Relaxed structures from a DFT study of an O vacancy holding one H in amorphous Ga-Zn oxide (Ga:Zn = 2:1)

They can include metastable forms and reference structures, such as a clean host or a free molecule. Learned potentials proposed many of the starting structures, and made any amorphous part.

A periodic cell (Ga48HO95Zn24, charge -1), relaxed in r2SCAN:
168
Lattice="12.7739 0 0 0 12.7739 0 0 0 12.7739" pbc="T T T"
Ga 11.458 9.277 0.037
Ga 8.846 1.661 0.062
Ga 0.876 4.627 0.05
H 4.908 10.067 0.217
O 2.52 11.554 0.33
O 7.087 4.844 0.435
Ga 3.671 5.59 0.523
Ga 9.014 11.521 0.501
Ga 4.191 12.273 0.627
Ga 4.239 8.657 0.668
Ga 1.871 9.918 0.893
Zn 3.424 2.916 0.994
O 10.73 7.856 0.981
O 0.027 9.985 1.106
O 9.771 0.298 1.198
Ga 7.092 8.999 1.25
Zn 1.513 0.132 1.334
O 12.618 1.019 1.26
O 3.221 1.086 1.329
Ga 11.506 6.21 1.281
O 2.205 4.539 1.411
O 7.786 2.356 1.506
O 7.712 10.695 1.47
Zn 8.287 5.851 1.663
Ga 6.461 3.745 1.778
O 12.559 4.022 1.761
O 10.081 5.146 1.909
O 8.184 7.74 2.074
O 5.566 8.491 2.144
O 2.955 8.937 2.16
O 5.04 12.155 2.223
Ga 11.18 0.709 2.324
O 4.949 2.963 2.442
O 4.239 5.908 2.356
Ga 9.792 8.422 2.525
O 10.392 10.123 2.457
O 12.688 6.573 2.627
Ga 11.056 3.864 2.847
Ga 12.272 10.646 2.827
O 1.231 11.551 2.763
Ga 1.071 4.644 3.031
O 6.979 5.129 3
Zn 4.351 1.144 3.118
Ga 8.467 1.759 3.139
O 10.311 2.19 3.069
Zn 2.996 7.235 3.154
Zn 6.029 6.938 3.392
Ga 6.413 11.944 3.422
O 8.108 12.744 3.475
Zn 4.058 4.39 3.608
Zn 4.569 9.54 3.604
O 11.395 12.177 3.551
Zn 9.507 11.401 3.707
O 2.304 3.388 3.777
O 1.89 5.991 4.117
O 10.268 7.486 4.075
Ga 12.144 7.469 4.122
O 12.724 9.28 4.077
O 12.067 4.251 4.345
O 6.203 10.371 4.255
Ga 2.111 11.92 4.288
O 5.549 0.438 4.59
O 2.846 0.805 4.625
O 7.722 2.594 4.556
O 4.409 7.642 4.56
O 3.369 10.653 4.74
Zn 7.193 4.433 4.803
O 7.305 7.597 4.886
O 5.205 4.44 5.22
O 9.117 10.35 5.245
Ga 2.008 2.448 5.289
Ga 8.947 7.039 5.397
Zn 7.372 9.477 5.423
Zn 7.096 1.099 5.598
O 0.8 11.651 5.592
O 8.8 5.202 5.674
O 0.296 1.822 5.772
Ga 1.257 5.92 5.825
Ga 0.281 9.866 5.807
O 12.605 7.106 5.871
Ga 12.074 3.469 6.039
Zn 4.274 0.473 6.138
Ga 4.264 7.18 6.29
O 1.112 4.191 6.374
Ga 12.707 0.193 6.527
O 10.315 2.686 6.521
Ga 3.336 10.309 6.53
Ga 4.987 3.322 6.631
Ga 10.162 10.897 6.628
O 10.924 12.619 6.647
O 8.256 0.061 6.696
O 3.26 2.6 6.694
O 1.757 9.353 6.752
O 11.594 9.759 6.82
O 2.575 6.635 6.912
O 5.71 1.591 7.015
O 9.489 7.837 6.988
Ga 9.579 4.336 7.108
Ga 9.631 1.119 7.323
O 4.222 8.886 7.26
O 11.417 4.785 7.369
Zn 11.426 7.83 7.434
O 3.43 11.95 7.357
O 6.95 9.596 7.525
O 5.517 6.718 7.565
Zn 2.212 3.625 8.015
O 6.017 3.919 7.996
Ga 1.947 8.029 8.044
Zn 7.547 11.64 8.057
O 9.268 10.647 8.214
Ga 5.712 8.439 8.331
Ga 8.541 8.83 8.263
O 0.542 12.726 8.277
O 8.35 2.287 8.368
O 8.588 4.942 8.546
Ga 6.705 5.529 8.483
Ga 6.545 1.926 8.692
O 0.225 8.168 8.729
O 0.595 2.907 8.796
Ga 2.261 12.129 8.819
Ga 12.192 4.269 8.994
O 7.545 7.211 9.014
O 10.37 0.968 9.137
O 6.653 0.022 9.326
O 10.688 7.074 9.328
O 3.147 4.482 9.466
Ga 11.901 0.03 9.564
O 2.809 7.521 9.583
O 2.199 10.436 9.553
Ga 9.096 6.348 9.707
Ga 9.467 2.481 9.83
O 0.411 5.647 9.795
O 11.683 11.038 9.812
O 2.714 0.792 9.852
Zn 0.385 9.869 9.904
O 10.78 3.748 10.036
O 5.409 8.809 10.115
O 8.618 9.124 10.129
O 5.544 2.371 10.162
Ga 2.262 5.878 10.232
Ga 12.258 7.189 10.24
Zn 1.28 1.99 10.343
Zn 10.021 10.367 10.281
O 6.27 5.311 10.428
Zn 4.411 0.948 10.559
Zn 4.648 4.003 10.59
Zn 3.355 9.143 10.594
Ga 7.008 9.688 10.951
O 12.617 0.764 11.056
Ga 6.78 12.091 11.084
O 8.277 2.745 11.268
Zn 5.996 7.054 11.348
O 12.358 8.641 11.333
O 9.031 5.588 11.382
Ga 7.557 4.454 11.51
Zn 10.576 4.436 11.88
O 5.183 12.661 11.916
O 8.234 0.025 12.041
O 0.809 3.008 11.979
O 2.139 5.793 12.035
O 7.053 8.416 12.28
O 2.635 8.91 12.332
O 10.161 10.474 12.29
O 12.056 5.625 12.389
Ga 12.196 1.867 12.458
O 4.379 4.028 12.525
O 10.517 2.596 12.635
O 4.573 7.038 12.596

A periodic cell (Ga48HO95Zn24, charge -1), relaxed in HSE06:
168
Lattice="12.7739 0 0 0 12.7739 0 0 0 12.7739" pbc="T T T"
Ga 11.474 9.275 0.041
Ga 8.844 1.652 0.058
Ga 0.873 4.607 0.07
H 4.941 10.044 0.206
O 7.104 4.824 0.433
O 2.537 11.543 0.357
Ga 3.667 5.577 0.521
Ga 9.02 11.514 0.488
Ga 4.195 12.285 0.635
Ga 4.246 8.644 0.672
Ga 1.886 9.909 0.899
Zn 3.439 2.911 0.99
O 10.743 7.854 0.975
O 0.044 9.978 1.11
O 9.764 0.29 1.196
O 12.61 0.994 1.243
Ga 7.097 8.982 1.234
Zn 1.517 0.125 1.346
O 3.221 1.083 1.331
Ga 11.505 6.207 1.294
O 2.209 4.518 1.415
O 7.736 10.664 1.443
O 7.793 2.343 1.504
Zn 8.298 5.836 1.667
Ga 6.477 3.734 1.775
O 12.577 3.999 1.796
O 10.094 5.139 1.931
O 8.198 7.731 2.054
O 5.578 8.479 2.139
O 2.97 8.932 2.162
O 5.069 12.182 2.213
Ga 11.179 0.702 2.311
O 4.23 5.896 2.35
O 4.965 2.957 2.429
Ga 9.799 8.416 2.51
O 10.408 10.109 2.46
O 12.678 6.579 2.631
Ga 12.279 10.641 2.828
O 1.228 11.56 2.781
Ga 11.069 3.858 2.865
Ga 1.091 4.624 3.038
O 6.981 5.12 2.992
Zn 4.359 1.146 3.119
Ga 8.479 1.74 3.128
O 10.317 2.183 3.053
Zn 3.003 7.22 3.157
Zn 6.039 6.942 3.394
Ga 6.405 11.951 3.44
O 11.393 12.171 3.534
O 8.103 12.733 3.466
Zn 4.082 4.378 3.604
Zn 4.564 9.531 3.607
Zn 9.511 11.391 3.694
O 2.32 3.39 3.802
O 1.87 5.99 4.112
O 10.269 7.498 4.07
Ga 12.142 7.477 4.12
O 12.731 9.283 4.081
O 6.191 10.373 4.251
Ga 2.108 11.926 4.302
O 12.063 4.242 4.365
O 7.748 2.579 4.544
O 5.549 0.437 4.602
O 2.845 0.808 4.638
O 4.407 7.635 4.565
Zn 7.215 4.415 4.788
O 3.36 10.658 4.751
O 7.317 7.605 4.873
O 5.231 4.408 5.211
O 9.106 10.374 5.249
Ga 2.014 2.452 5.307
Ga 8.95 7.042 5.387
Zn 7.37 9.484 5.415
Zn 7.096 1.109 5.6
O 0.796 11.66 5.6
O 8.811 5.21 5.668
O 0.306 1.83 5.797
Ga 1.249 5.922 5.818
Ga 0.282 9.877 5.805
O 12.601 7.106 5.864
Zn 4.273 0.481 6.149
Ga 12.079 3.472 6.053
Ga 4.254 7.204 6.299
O 1.114 4.201 6.382
Ga 12.702 0.199 6.532
O 10.317 2.697 6.54
Ga 3.326 10.318 6.538
Ga 4.993 3.326 6.637
Ga 10.155 10.91 6.627
O 8.255 0.079 6.71
O 3.266 2.619 6.703
O 10.921 12.628 6.651
O 1.75 9.366 6.762
O 11.585 9.771 6.794
O 2.563 6.656 6.898
O 5.714 1.601 7.019
O 9.475 7.849 6.976
Ga 9.589 4.353 7.102
Ga 9.631 1.131 7.331
O 4.223 8.9 7.258
O 11.423 4.784 7.378
Zn 11.412 7.848 7.408
O 3.423 11.953 7.365
O 6.946 9.597 7.525
O 5.512 6.732 7.562
Zn 2.216 3.646 8.024
O 6.007 3.935 7.998
Ga 1.925 8.03 8.039
Zn 7.548 11.645 8.06
O 9.264 10.646 8.207
Ga 5.711 8.446 8.328
Ga 8.535 8.836 8.258
O 0.535 12.734 8.279
O 8.343 2.285 8.385
O 8.585 4.954 8.525
Ga 6.7 5.537 8.481
Ga 6.545 1.916 8.697
O 0.205 8.185 8.708
O 0.604 2.933 8.815
Ga 2.252 12.137 8.822
Ga 12.191 4.278 9.004
O 7.543 7.212 9.007
O 10.368 0.977 9.137
O 6.644 0.017 9.335
O 10.664 7.095 9.319
O 3.139 4.518 9.473
Ga 11.892 0.031 9.559
O 2.766 7.533 9.587
O 2.185 10.453 9.561
Ga 9.087 6.345 9.697
Ga 9.465 2.482 9.835
O 0.389 5.67 9.806
O 11.668 11.044 9.802
O 2.711 0.786 9.861
Zn 0.372 9.883 9.902
O 10.774 3.75 10.027
O 5.525 2.369 10.143
O 5.401 8.806 10.108
O 8.603 9.136 10.116
Ga 12.241 7.22 10.202
Zn 1.273 1.984 10.347
Ga 2.239 5.891 10.252
Zn 10.011 10.371 10.291
O 6.279 5.309 10.427
Zn 4.418 0.933 10.549
Zn 4.648 4.01 10.575
Zn 3.342 9.152 10.589
Ga 6.997 9.674 10.95
O 12.609 0.761 11.046
Ga 6.775 12.088 11.092
O 8.277 2.744 11.269
Zn 5.979 7.049 11.347
O 12.357 8.64 11.326
O 9.033 5.578 11.364
Ga 7.562 4.453 11.506
Zn 10.58 4.427 11.874
O 5.178 12.653 11.918
O 8.235 0.019 12.037
O 0.801 2.995 11.991
O 2.127 5.78 12.05
O 7.053 8.398 12.269
O 2.65 8.914 12.339
O 10.182 10.475 12.293
O 12.054 5.586 12.428
Ga 12.192 1.851 12.453
O 4.373 4.026 12.513
O 10.514 2.574 12.613
O 4.562 7.027 12.598

A periodic cell (Ga48HO95Zn24, charge +1), relaxed in r2SCAN:
168
Lattice="12.7739 0 0 0 12.7739 0 0 0 12.7739" pbc="T T T"
O 4.604 3.903 0.04
Ga 8.892 1.717 0.097
Ga 0.89 4.541 0.055
O 7.151 4.884 0.35
O 2.617 11.585 0.313
Ga 9.061 11.505 0.513
Ga 4.229 12.46 0.538
Ga 3.659 5.468 0.586
Ga 4.129 8.244 0.93
O 10.898 7.838 1.019
O 0.061 10.008 1.068
O 9.821 0.278 1.201
Ga 7.089 9.102 1.226
Ga 1.956 10.052 1.156
Zn 1.528 0.121 1.322
O 12.628 0.977 1.295
Zn 3.29 2.926 1.261
Ga 11.587 6.15 1.311
O 3.221 1.092 1.362
O 7.698 2.37 1.439
O 2.175 4.519 1.478
O 7.653 10.809 1.461
Ga 6.257 3.768 1.563
Zn 8.283 5.851 1.626
O 12.519 4.017 1.743
O 10.081 5.179 1.94
O 8.22 7.79 1.858
O 5.54 8.556 2.088
O 5.148 12.231 2.074
Ga 11.184 0.697 2.368
O 4.16 6.028 2.366
Ga 9.82 8.406 2.448
O 2.952 8.908 2.38
O 10.35 10.141 2.422
O 4.902 3.01 2.608
O 0.014 6.483 2.682
O 1.346 11.412 2.723
Ga 11.016 3.828 2.823
Ga 12.244 10.597 2.788
O 6.869 5.136 2.893
Ga 8.394 1.753 3.063
O 10.249 2.173 3.051
Ga 0.952 4.637 3.124
Zn 4.418 1.114 3.159
Ga 6.493 11.873 3.261
Zn 6.013 6.936 3.38
Zn 2.91 7.259 3.385
O 8.143 12.743 3.485
Zn 3.876 4.452 3.609
O 11.468 12.143 3.558
Zn 4.58 9.501 3.731
Zn 9.556 11.416 3.741
O 2.193 3.322 3.767
O 10.291 7.437 3.987
Ga 12.15 7.427 4.118
O 12.672 9.251 4.064
O 6.303 10.284 4.072
O 1.971 5.881 4.249
O 12.061 4.216 4.313
Ga 2.142 11.878 4.298
O 7.587 2.561 4.468
Zn 7.503 4.423 4.525
O 5.558 0.277 4.559
O 2.845 0.782 4.622
O 7.421 7.528 4.711
O 4.483 7.591 4.671
O 3.479 10.713 4.825
Ga 1.956 2.405 5.306
Ga 9.021 6.958 5.335
Zn 7.441 9.411 5.274
O 9.176 10.329 5.252
O 4.756 4.714 5.39
Zn 7.056 1.034 5.534
O 0.813 11.601 5.582
O 8.811 5.14 5.69
O 0.262 1.79 5.799
Ga 0.276 9.804 5.802
Ga 1.288 5.912 5.95
O 12.618 7.058 5.859
Ga 12.015 3.466 6.039
Zn 4.27 0.401 6.115
Ga 4.37 6.428 6.085
O 10.27 2.669 6.319
O 1.036 4.187 6.436
Ga 12.722 0.148 6.53
Ga 4.858 3.313 6.602
O 1.789 9.226 6.603
Ga 3.266 10.337 6.599
Ga 10.227 10.826 6.642
O 10.934 12.55 6.585
O 8.25 0.19 6.733
O 3.172 2.577 6.734
O 5.675 1.64 6.924
O 9.606 7.751 6.897
O 11.656 9.715 6.927
O 2.705 6.539 6.991
Ga 9.733 1.14 7.147
Ga 9.408 4.243 7.219
O 6.971 9.32 7.263
O 11.268 4.681 7.372
O 3.305 12.005 7.396
O 5.632 6.633 7.452
Zn 11.535 7.675 7.456
O 3.99 9.077 7.714
O 6.034 3.913 7.86
Ga 5.609 8.385 8.049
Ga 8.593 8.818 7.996
Zn 2.181 3.628 8.104
Ga 2.234 8.083 8.065
O 9.201 10.577 8.175
Zn 7.772 11.845 8.245
O 8.457 2.786 8.27
O 0.39 12.664 8.329
Ga 6.601 5.474 8.539
O 8.447 5.546 8.481
Ga 6.581 2.166 8.573
O 0.394 8.128 8.662
O 0.532 2.984 8.822
Ga 2.138 12.146 8.865
O 10.223 0.944 9.023
Ga 12.154 4.419 8.997
O 11.091 6.557 9.24
O 6.9 0.417 9.261
O 3.348 4.476 9.47
Zn 0.06 9.881 9.606
O 1.928 10.47 9.582
Ga 11.693 12.699 9.585
O 8.938 8.34 9.735
Ga 9.521 2.485 9.791
O 0.639 5.59 9.806
Ga 9.368 6.547 9.781
O 2.851 7.595 9.771
O 6.099 8.088 9.763
O 2.598 0.781 9.927
O 11.316 10.966 9.852
O 5.536 2.427 10.109
O 10.815 3.731 10.071
Ga 2.445 5.859 10.24
Ga 12.529 7.159 10.204
Zn 1.099 1.962 10.314
Zn 4.341 1.042 10.426
O 6.34 5.269 10.419
Zn 9.571 10.188 10.359
O 7.477 10.855 10.404
H 4.668 10.183 10.735
Zn 4.684 3.974 10.807
Zn 2.955 9.326 10.766
Ga 6.186 9.625 10.789
O 12.4 0.769 11.025
Ga 6.92 12.561 10.992
O 8.322 2.735 11.217
O 12.405 8.627 11.255
O 9.141 5.652 11.379
Zn 6.055 6.959 11.431
Ga 7.714 4.478 11.456
O 5.221 12.696 11.763
Zn 10.663 4.456 11.882
O 0.828 2.894 12.047
O 2.267 5.582 12.033
O 8.324 0.101 12.084
O 6.637 8.676 12.281
O 10.024 10.27 12.304
O 12.152 5.62 12.396
Ga 12.156 1.826 12.505
O 4.573 6.866 12.586
O 2.848 9.006 12.621
O 10.527 2.658 12.733
Ga 11.524 9.246 12.742

A periodic cell (Ga48HO95Zn24, charge +1), relaxed in HSE06:
168
Lattice="12.7739 0 0 0 12.7739 0 0 0 12.7739" pbc="T T T"
Ga 8.934 1.714 0.123
Ga 0.908 4.559 0.057
O 2.685 11.529 0.347
O 7.11 4.79 0.409
Ga 4.279 12.425 0.547
Ga 3.676 5.478 0.586
Ga 9.115 11.509 0.575
Ga 4.343 8.446 0.767
O 10.919 7.851 0.975
Zn 3.366 2.9 1.105
O 0.102 9.995 1.066
Ga 1.994 9.976 1.118
Zn 1.578 0.076 1.334
O 9.851 0.29 1.265
O 12.675 0.952 1.274
O 3.26 1.069 1.349
Ga 11.585 6.166 1.29
Ga 7.005 9.208 1.356
O 7.801 2.336 1.513
O 2.198 4.493 1.462
Zn 8.28 5.901 1.557
O 8.243 7.86 1.643
O 7.758 10.83 1.602
O 12.547 4.007 1.746
Ga 6.451 3.714 1.762
O 10.085 5.182 1.91
O 5.255 12.268 2.046
O 5.587 8.432 2.229
O 3.063 8.927 2.306
Ga 11.26 0.699 2.38
O 4.224 5.904 2.384
Ga 9.817 8.426 2.369
O 10.399 10.142 2.417
O 4.953 2.989 2.535
O 12.771 6.494 2.653
O 1.358 11.406 2.741
Ga 11.048 3.858 2.817
Ga 12.29 10.593 2.788
O 7.01 5.122 2.96
Zn 4.45 1.1 3.114
Ga 8.518 1.699 3.109
O 10.341 2.178 3.078
Ga 0.993 4.639 3.095
Zn 3.023 7.223 3.278
Ga 6.538 11.883 3.286
Zn 6.018 6.869 3.42
Zn 3.893 4.386 3.598
O 11.505 12.135 3.559
O 8.191 12.731 3.578
O 2.203 3.326 3.787
Zn 4.589 9.464 3.758
Zn 9.606 11.385 3.764
O 10.285 7.47 3.925
Ga 12.148 7.439 4.083
O 12.678 9.257 4.079
O 6.3 10.301 4.093
O 1.954 5.928 4.189
O 12.07 4.244 4.313
Ga 2.14 11.853 4.317
O 7.637 2.553 4.445
O 5.567 0.285 4.542
O 2.847 0.757 4.614
Zn 7.677 4.402 4.572
O 4.495 7.549 4.7
O 7.471 7.538 4.686
O 3.48 10.697 4.848
Ga 1.961 2.365 5.288
Ga 9.067 6.998 5.317
Zn 7.436 9.407 5.285
O 9.178 10.335 5.292
O 4.715 4.693 5.415
Zn 7.06 1.044 5.515
O 0.81 11.597 5.605
O 8.912 5.185 5.727
O 0.263 1.794 5.802
O 12.6 7.058 5.825
Ga 0.271 9.798 5.816
Ga 1.285 5.926 5.887
Ga 12.033 3.492 6.031
Zn 4.269 0.36 6.093
Ga 4.361 6.407 6.115
O 10.296 2.696 6.357
O 1.032 4.214 6.421
Ga 12.704 0.152 6.526
Ga 4.837 3.274 6.592
O 1.777 9.216 6.618
Ga 3.257 10.313 6.616
O 10.917 12.555 6.6
O 3.155 2.556 6.725
Ga 10.23 10.821 6.68
O 8.244 0.259 6.768
O 5.659 1.6 6.91
O 9.62 7.785 6.889
O 2.681 6.53 6.968
O 11.671 9.733 6.969
Ga 9.749 1.168 7.175
Ga 9.461 4.271 7.263
O 6.96 9.257 7.289
O 11.307 4.696 7.407
O 3.303 11.981 7.401
O 5.596 6.622 7.54
Zn 11.537 7.633 7.451
O 3.984 9.041 7.707
O 6.089 3.868 7.768
Zn 2.149 3.651 8.05
Ga 8.591 8.804 8.011
Ga 2.227 8.048 8.054
Ga 5.596 8.385 8.114
O 9.166 10.569 8.191
Zn 7.794 11.875 8.237
O 8.466 2.803 8.291
O 0.362 12.674 8.326
Ga 6.6 2.122 8.529
Ga 6.636 5.402 8.479
O 8.463 5.555 8.48
O 0.394 8.084 8.655
O 0.546 2.96 8.832
Ga 2.106 12.137 8.842
O 10.225 0.967 9.047
Ga 12.165 4.365 9.023
O 6.964 0.41 9.308
O 11.035 6.62 9.264
O 3.281 4.519 9.413
Zn 12.749 9.87 9.513
O 1.838 10.465 9.529
Ga 11.681 12.702 9.604
Ga 9.494 2.493 9.823
O 0.58 5.58 9.839
Ga 9.331 6.545 9.828
O 2.868 7.563 9.759
O 8.863 8.326 9.756
O 11.258 10.977 9.85
O 2.6 0.726 9.936
O 6.005 8.23 9.893
O 5.464 2.38 9.976
O 10.783 3.749 10.069
Ga 12.491 7.162 10.206
Zn 1.127 1.934 10.316
O 6.306 5.213 10.344
Ga 2.375 5.85 10.257
Zn 4.365 0.942 10.395
Zn 9.515 10.172 10.403
H 4.486 10.375 10.426
O 7.415 10.811 10.542
Zn 4.584 3.885 10.694
Zn 2.816 9.34 10.734
Ga 5.921 9.813 10.877
O 12.416 0.763 11.031
Ga 6.974 12.558 11.039
Zn 5.553 6.854 11.077
O 12.404 8.645 11.229
O 8.305 2.741 11.254
O 9.075 5.626 11.404
Ga 7.629 4.473 11.491
O 5.261 12.689 11.77
Zn 10.635 4.453 11.891
O 0.842 2.917 12.028
O 8.369 0.096 12.135
O 2.235 5.691 12.062
O 10.043 10.283 12.329
O 12.138 5.596 12.399
Ga 12.198 1.83 12.506
O 4.43 3.92 12.609
O 2.827 8.939 12.558
O 5.851 9.344 12.644
O 10.556 2.635 12.713
O 4.699 6.852 12.676
Ga 11.56 9.266 12.728

A periodic cell (Ga48HO95Zn24, charge +1), relaxed in r2SCAN:
168
Lattice="12.7739 0 0 0 12.7739 0 0 0 12.7739" pbc="T T T"
Ga 8.893 1.693 0.125
Ga 0.91 4.543 0.106
O 2.627 11.604 0.289
O 7.126 4.849 0.507
Ga 3.718 5.538 0.544
Ga 9.194 11.518 0.623
Ga 4.33 12.25 0.617
Ga 4.446 8.52 0.784
O 10.923 7.916 0.9
Zn 3.493 2.89 1.058
O 0.157 10.024 1.052
Ga 2.036 10.025 1.07
Ga 11.559 6.224 1.239
Zn 1.649 0.163 1.344
O 9.869 0.342 1.281
O 12.724 0.988 1.287
O 3.449 1.032 1.442
O 2.266 4.474 1.447
Ga 7.029 9.265 1.393
O 7.809 2.345 1.579
Zn 8.286 5.974 1.615
O 7.832 10.878 1.695
Ga 6.498 3.775 1.846
O 12.605 3.942 1.787
O 8.26 7.918 1.786
O 10.103 5.22 1.913
O 5.093 11.609 2.124
O 3.117 8.977 2.206
O 4.271 5.959 2.349
O 5.634 8.484 2.319
Ga 9.878 8.513 2.339
Ga 11.292 0.766 2.39
O 10.442 10.239 2.368
O 4.977 3.068 2.576
O 0.031 6.499 2.567
O 1.385 11.469 2.72
Ga 11.084 3.926 2.843
Ga 12.334 10.672 2.76
Ga 1.086 4.667 3.044
O 10.382 2.234 3.123
O 7.047 5.175 3.068
Zn 4.367 1.254 3.212
Ga 8.559 1.753 3.176
Ga 6.578 11.905 3.233
Zn 3.169 7.308 3.323
Zn 6.062 6.953 3.534
Zn 4.637 9.851 3.468
O 8.22 -0.001 3.625
Zn 3.95 4.495 3.626
O 11.53 12.194 3.577
O 2.273 3.367 3.806
Zn 9.636 11.421 3.781
O 10.363 7.531 3.869
Ga 12.232 7.444 4.019
O 12.707 9.287 4.015
O 1.997 5.986 4.141
O 6.323 10.437 4.249
Ga 2.138 11.902 4.314
O 5.595 0.383 4.399
O 12.063 4.332 4.358
O 2.865 0.797 4.631
O 7.758 2.545 4.611
Zn 7.7 4.402 4.656
O 4.542 7.526 4.763
O 7.496 7.597 4.799
O 3.467 10.714 4.783
Ga 9.149 7.054 5.236
Ga 1.983 2.413 5.303
Zn 7.458 9.463 5.321
O 9.246 10.327 5.299
Zn 7.12 0.933 5.534
O 4.755 4.709 5.465
O 9.091 5.227 5.62
O 0.793 11.648 5.569
O 0.256 1.833 5.744
Ga 0.275 9.83 5.744
O 12.661 7.074 5.764
Ga 1.357 5.936 5.853
Ga 12.08 3.524 6.028
Zn 4.293 0.332 6.067
Ga 4.446 6.444 6.215
O 1.067 4.216 6.421
Ga 12.659 0.198 6.483
Ga 3.325 10.226 6.533
Ga 4.893 3.247 6.599
O 1.77 9.214 6.559
O 10.86 12.698 6.649
O 3.19 2.534 6.733
O 10.391 2.799 6.7
Ga 10.18 10.961 6.715
O 8.243 0.044 6.82
O 5.676 1.513 6.881
O 9.701 7.764 6.851
O 2.707 6.5 7.007
O 11.729 9.963 6.964
Ga 9.614 4.45 7.223
O 3.357 11.902 7.337
Ga 9.594 1.188 7.391
Zn 11.52 7.188 7.423
O 6.955 9.53 7.376
O 11.423 5.005 7.463
O 5.701 6.695 7.634
O 3.997 8.924 7.629
O 6.111 3.805 7.8
Zn 2.181 3.605 8.032
Ga 2.217 8.059 8.019
Ga 8.621 8.751 7.955
Zn 7.507 11.525 8.116
Ga 5.668 8.487 8.243
O 9.25 10.476 8.277
O 0.414 12.711 8.259
O 8.342 2.397 8.397
O 8.53 5.292 8.477
Ga 6.644 5.352 8.545
O 0.318 8.004 8.513
Ga 6.525 1.905 8.585
O 0.576 2.881 8.839
Zn 12.594 9.949 8.75
Ga 2.143 12.085 8.755
Ga 12.169 4.232 9.031
O 10.264 0.923 9.218
O 6.672 0.033 9.314
O 1.709 10.374 9.299
O 3.198 4.446 9.448
O 10.762 7.17 9.431
O 8.008 7.851 9.411
Ga 11.824 12.767 9.613
O 0.382 5.59 9.84
Ga 9.156 6.464 9.844
O 2.606 7.501 9.809
O 11.451 11.01 9.848
O 2.669 0.614 9.908
Ga 9.41 2.446 9.923
O 5.399 2.287 9.977
O 10.679 3.776 9.98
O 5.513 8.693 10.04
Ga 12.421 7.264 10.148
Zn 1.291 1.897 10.345
O 6.306 5.14 10.344
Ga 2.195 5.706 10.255
Zn 4.447 0.754 10.433
Zn 9.662 10.651 10.376
Zn 4.686 3.931 10.64
O 7.713 10.573 10.637
Zn 1.795 9.373 10.902
Zn 4.115 7.821 10.969
O 12.594 0.716 11.072
Ga 6.989 8.905 11.146
Ga 6.954 12.217 11.072
O 12.721 8.627 11.327
O 8.247 2.755 11.358
O 9.069 5.58 11.438
Ga 7.536 4.526 11.556
Zn 10.61 4.418 11.871
O 5.299 12.547 11.86
O 0.879 2.934 11.999
H 7.946 8.001 11.968
O 8.35 0.026 12.135
O 2.177 5.72 12.066
O 10.185 10.392 12.303
O 12.112 5.537 12.411
O 2.878 9.038 12.404
Ga 12.242 1.826 12.488
O 10.568 2.58 12.624
O 4.448 3.966 12.57
O 4.633 6.968 12.579
Ga 11.649 9.318 12.677
O 5.893 9.485 12.698
